Relaxed structures from a DFT study of CH3C(CH)CH adsorbed on Al/Rh-terminated RhAl(110)

They can include metastable forms and reference structures, such as a clean host or a free molecule. Learned potentials proposed many of the starting structures, and made any amorphous part.

A slab (Al32C4H5Rh32), relaxed in rev-vdW-DF2 with the first 32 atoms held:
73
Lattice="10.3569 0 0 -3.4523 9.7646 0 0 0 25" pbc="T T F"
Rh 0.863 1.221 6
Al 3.452 1.221 6
Rh 6.042 1.221 6
Al 8.631 1.221 6
Al 0 3.662 6
Rh 2.589 3.662 6
Al 5.178 3.662 6
Rh 7.768 3.662 6
Rh -0.863 6.103 6
Al 1.726 6.103 6
Rh 4.315 6.103 6
Al 6.905 6.103 6
Al -1.726 8.544 6
Rh 0.863 8.544 6
Al 3.452 8.544 6
Rh 6.042 8.544 6
Al 0 0 8.114
Rh 2.589 0 8.114
Al 5.178 0 8.114
Rh 7.768 0 8.114
Rh -0.863 2.441 8.114
Al 1.726 2.441 8.114
Rh 4.315 2.441 8.114
Al 6.905 2.441 8.114
Al -1.726 4.882 8.114
Rh 0.863 4.882 8.114
Al 3.452 4.882 8.114
Rh 6.042 4.882 8.114
Rh -2.589 7.324 8.114
Al 0 7.324 8.114
Rh 2.589 7.324 8.114
Al 5.179 7.324 8.114
Rh 0.861 1.222 10.184
Al 3.449 1.216 10.231
Rh 6.045 1.219 10.18
Al 8.634 1.222 10.235
Rh 2.595 3.671 10.199
Al 5.183 3.653 10.246
Rh 7.76 3.665 10.188
Rh -0.862 6.1 10.19
Al 1.727 6.106 10.236
Rh 4.316 6.103 10.226
Al 6.895 6.097 10.248
Al -1.727 8.549 10.247
Rh 0.876 8.546 10.184
Rh 6.033 8.53 10.21
Al 0.004 3.659 10.252
Al 3.454 8.545 10.257
Rh 7.772 0.035 12.246
Rh 4.3 2.406 12.234
Rh -2.563 7.304 12.241
Rh 2.58 0.019 12.251
Rh -0.856 2.433 12.254
Rh 0.853 4.907 12.254
Rh 6.093 4.853 12.281
Rh 2.492 7.315 12.29
Al 0.01 0.002 12.422
Al 1.717 2.446 12.438
Al 6.898 2.45 12.423
Al 3.484 4.814 12.446
Al -1.69 4.851 12.412
Al -0.044 7.369 12.409
Al 1.726 9.749 12.445
Al 5.139 7.413 12.505
C 5.374 6.004 13.964
C 2.877 6.168 14
C 4.099 5.83 14.614
H 2 6.021 14.641
H 6.219 5.895 14.654
H 4.606 4.294 16.038
C 4.101 5.272 16.018
H 3.085 5.157 16.418
H 4.667 5.943 16.683

A slab (Al32C4H5Rh32), relaxed in rev-vdW-DF2 with the first 32 atoms held:
73
Lattice="10.3569 0 0 -3.4523 9.7646 0 0 0 25" pbc="T T F"
Rh 0.863 1.221 6
Al 3.452 1.221 6
Rh 6.042 1.221 6
Al 8.631 1.221 6
Al 0 3.662 6
Rh 2.589 3.662 6
Al 5.178 3.662 6
Rh 7.768 3.662 6
Rh -0.863 6.103 6
Al 1.726 6.103 6
Rh 4.315 6.103 6
Al 6.905 6.103 6
Al -1.726 8.544 6
Rh 0.863 8.544 6
Al 3.452 8.544 6
Rh 6.042 8.544 6
Al 0 0 8.114
Rh 2.589 0 8.114
Al 5.178 0 8.114
Rh 7.768 0 8.114
Rh -0.863 2.441 8.114
Al 1.726 2.441 8.114
Rh 4.315 2.441 8.114
Al 6.905 2.441 8.114
Al -1.726 4.882 8.114
Rh 0.863 4.882 8.114
Al 3.452 4.882 8.114
Rh 6.042 4.882 8.114
Rh -2.589 7.324 8.114
Al 0 7.324 8.114
Rh 2.589 7.324 8.114
Al 5.179 7.324 8.114
Al 3.456 1.225 10.223
Rh 6.059 1.208 10.169
Rh 0.858 1.251 10.22
Al 5.175 3.657 10.223
Rh 7.767 3.662 10.176
Rh -0.866 6.106 10.186
Rh 4.285 6.098 10.22
Al 6.891 6.112 10.225
Rh 0.863 8.545 10.176
Al -1.74 8.555 10.225
Rh 6.026 8.555 10.174
Al 8.633 1.231 10.251
Al 0.005 3.671 10.262
Rh 2.57 3.676 10.258
Al 1.72 6.095 10.262
Al 3.444 8.539 10.251
Rh 2.576 0.003 12.224
Rh 4.36 2.41 12.212
Rh 6.036 4.894 12.224
Rh 7.722 7.356 12.236
Rh 7.767 0 12.255
Rh 9.425 2.514 12.275
Rh 2.497 7.364 12.276
Al -0.006 0.019 12.394
Al 5.167 0.009 12.418
Al 6.893 2.449 12.418
Al 8.52 4.947 12.422
Rh 0.65 5.033 12.383
Al 5.159 7.324 12.394
Al -0.098 7.408 12.422
Al 1.847 2.387 12.546
Al 3.546 4.787 12.544
C 0.851 3.38 13.939
C 2.279 5.401 13.936
H -0.014 2.922 14.463
C 1.218 4.636 14.522
H 2.422 6.37 14.458
H -0.534 4.784 15.796
C 0.504 5.144 15.751
H 0.499 6.243 15.794
H 1.026 4.776 16.65

A slab (Al32C4H5Rh32), relaxed in rev-vdW-DF2 with the first 32 atoms held:
73
Lattice="10.3569 0 0 -3.4523 9.7646 0 0 0 25" pbc="T T F"
Rh 0.863 1.221 6
Al 3.452 1.221 6
Rh 6.042 1.221 6
Al 8.631 1.221 6
Al 0 3.662 6
Rh 2.589 3.662 6
Al 5.178 3.662 6
Rh 7.768 3.662 6
Rh -0.863 6.103 6
Al 1.726 6.103 6
Rh 4.315 6.103 6
Al 6.905 6.103 6
Al -1.726 8.544 6
Rh 0.863 8.544 6
Al 3.452 8.544 6
Rh 6.042 8.544 6
Al 0 0 8.114
Rh 2.589 0 8.114
Al 5.178 0 8.114
Rh 7.768 0 8.114
Rh -0.863 2.441 8.114
Al 1.726 2.441 8.114
Rh 4.315 2.441 8.114
Al 6.905 2.441 8.114
Al -1.726 4.882 8.114
Rh 0.863 4.882 8.114
Al 3.452 4.882 8.114
Rh 6.042 4.882 8.114
Rh -2.589 7.324 8.114
Al 0 7.324 8.114
Rh 2.589 7.324 8.114
Al 5.179 7.324 8.114
Rh 0.885 1.194 10.241
Rh 6.034 1.224 10.181
Al 8.635 1.218 10.242
Al 0.003 3.662 10.22
Rh 2.61 3.651 10.177
Rh 7.752 3.674 10.167
Rh -0.867 6.106 10.186
Al 1.743 6.093 10.237
Rh 4.326 6.098 10.184
Al 6.897 6.095 10.229
Al 3.458 8.542 10.231
Rh 6.057 8.536 10.208
Rh 0.836 8.563 10.221
Al 3.458 1.216 10.265
Al 5.181 3.662 10.253
Al -1.74 8.548 10.264
Rh 7.744 0.007 12.235
Rh 9.455 2.504 12.209
Rh 0.883 4.845 12.231
Rh 2.633 7.32 12.238
Rh 4.317 2.432 12.267
Rh 6.057 4.901 12.254
Rh -2.563 7.365 12.318
Al 1.727 2.431 12.361
Al 6.903 2.454 12.408
Al -1.712 4.913 12.43
Al 3.463 4.89 12.433
Al 0.118 7.223 12.367
Rh -0.812 9.682 12.414
Al 1.757 9.752 12.438
Al 5.213 7.354 12.462
Al 10.231 0.039 12.625
C -1.355 7.965 13.903
C 1.188 0.471 14.064
H -0.662 7.272 14.438
H 1.221 1.426 14.616
C -1.378 9.244 14.564
H 3.244 0.775 15.841
H 0.38 8.852 15.777
C -0.518 9.488 15.779
H -1.097 9.251 16.687

A slab (Al32C4H5Rh32), relaxed in rev-vdW-DF2 with the first 32 atoms held:
73
Lattice="10.3569 0 0 -3.4523 9.7646 0 0 0 25" pbc="T T F"
Rh 0.863 1.221 6
Al 3.452 1.221 6
Rh 6.042 1.221 6
Al 8.631 1.221 6
Al 0 3.662 6
Rh 2.589 3.662 6
Al 5.178 3.662 6
Rh 7.768 3.662 6
Rh -0.863 6.103 6
Al 1.726 6.103 6
Rh 4.315 6.103 6
Al 6.905 6.103 6
Al -1.726 8.544 6
Rh 0.863 8.544 6
Al 3.452 8.544 6
Rh 6.042 8.544 6
Al 0 0 8.114
Rh 2.589 0 8.114
Al 5.178 0 8.114
Rh 7.768 0 8.114
Rh -0.863 2.441 8.114
Al 1.726 2.441 8.114
Rh 4.315 2.441 8.114
Al 6.905 2.441 8.114
Al -1.726 4.882 8.114
Rh 0.863 4.882 8.114
Al 3.452 4.882 8.114
Rh 6.042 4.882 8.114
Rh -2.589 7.324 8.114
Al 0 7.324 8.114
Rh 2.589 7.324 8.114
Al 5.179 7.324 8.114
Rh 0.853 1.229 10.186
Rh 6.04 1.218 10.187
Al 8.622 1.218 10.246
Al -0.007 3.666 10.245
Rh 2.563 3.669 10.203
Al 5.179 3.653 10.246
Rh 7.768 3.663 10.183
Rh -0.859 6.109 10.193
Al 1.74 6.104 10.249
Rh 4.327 6.097 10.186
Al 6.912 6.098 10.245
Rh 0.86 8.539 10.197
Rh 6.057 8.521 10.204
Al -1.73 8.558 10.249
Al 3.446 1.22 10.258
Al 3.453 8.537 10.259
Rh 2.546 0.027 12.274
Rh 4.316 2.427 12.259
Rh -0.871 2.467 12.253
Rh 0.89 4.923 12.326
Rh 6.069 4.884 12.253
Rh 2.627 7.289 12.276
Rh -2.558 7.361 12.328
Rh 4.302 9.76 12.26
Al 10.315 0.04 12.382
Al 6.899 2.433 12.424
Al -1.712 4.901 12.404
Al 3.505 4.854 12.382
Al 0.059 7.411 12.382
Al 1.726 2.466 12.466
Al 5.201 7.331 12.466
Al 1.724 9.761 12.45
C 0.692 6.112 14.024
C -1.377 7.556 14.032
H 1.533 5.864 14.679
C -0.24 6.979 14.661
H -1.897 8.26 14.689
C 0.12 7.479 16.048
H 0.791 8.351 15.979
H 0.641 6.701 16.621
H -0.777 7.788 16.602

A slab (Al32C4H5Rh32), relaxed in rev-vdW-DF2 with the first 32 atoms held:
73
Lattice="10.3569 0 0 -3.4523 9.7646 0 0 0 25" pbc="T T F"
Rh 0.863 1.221 6
Al 3.452 1.221 6
Rh 6.042 1.221 6
Al 8.631 1.221 6
Al 0 3.662 6
Rh 2.589 3.662 6
Al 5.178 3.662 6
Rh 7.768 3.662 6
Rh -0.863 6.103 6
Al 1.726 6.103 6
Rh 4.315 6.103 6
Al 6.905 6.103 6
Al -1.726 8.544 6
Rh 0.863 8.544 6
Al 3.452 8.544 6
Rh 6.042 8.544 6
Al 0 0 8.114
Rh 2.589 0 8.114
Al 5.178 0 8.114
Rh 7.768 0 8.114
Rh -0.863 2.441 8.114
Al 1.726 2.441 8.114
Rh 4.315 2.441 8.114
Al 6.905 2.441 8.114
Al -1.726 4.882 8.114
Rh 0.863 4.882 8.114
Al 3.452 4.882 8.114
Rh 6.042 4.882 8.114
Rh -2.589 7.324 8.114
Al 0 7.324 8.114
Rh 2.589 7.324 8.114
Al 5.179 7.324 8.114
Rh 0.861 1.22 10.179
Al 3.455 1.22 10.237
Rh 6.051 1.217 10.185
Al 8.634 1.218 10.247
Al -0.008 3.652 10.25
Rh 2.578 3.681 10.202
Al 5.18 3.661 10.248
Rh 7.774 3.654 10.185
Rh -0.85 6.084 10.196
Rh 4.293 6.107 10.202
Al 6.906 6.101 10.237
Al -1.72 8.54 10.248
Rh 0.886 8.538 10.196
Rh 6.041 8.546 10.179
Al 3.459 8.554 10.25
Al 1.719 6.108 10.265
Rh 2.591 0.013 12.247
Rh 4.324 2.424 12.239
Rh 6.061 4.88 12.239
Rh 7.756 7.317 12.247
Rh -0.855 2.433 12.255
Rh 0.834 4.923 12.323
Rh 2.541 7.337 12.324
Rh 4.326 9.759 12.255
Al 1.742 2.436 12.383
Al 6.908 2.438 12.428
Al -0.035 7.348 12.444
Al 5.189 7.31 12.383
Al -3.444 9.759 12.433
Al 3.503 4.846 12.524
Al -1.726 4.885 12.455
Al 1.724 9.763 12.455
C 1.79 4.544 14.086
C 3.215 6.562 14.087
H 1.535 3.659 14.691
C 2.753 5.376 14.717
H 3.962 7.098 14.692
H 4.243 4.317 15.863
C 3.356 4.949 16.037
H 2.639 4.365 16.63
H 3.674 5.819 16.628
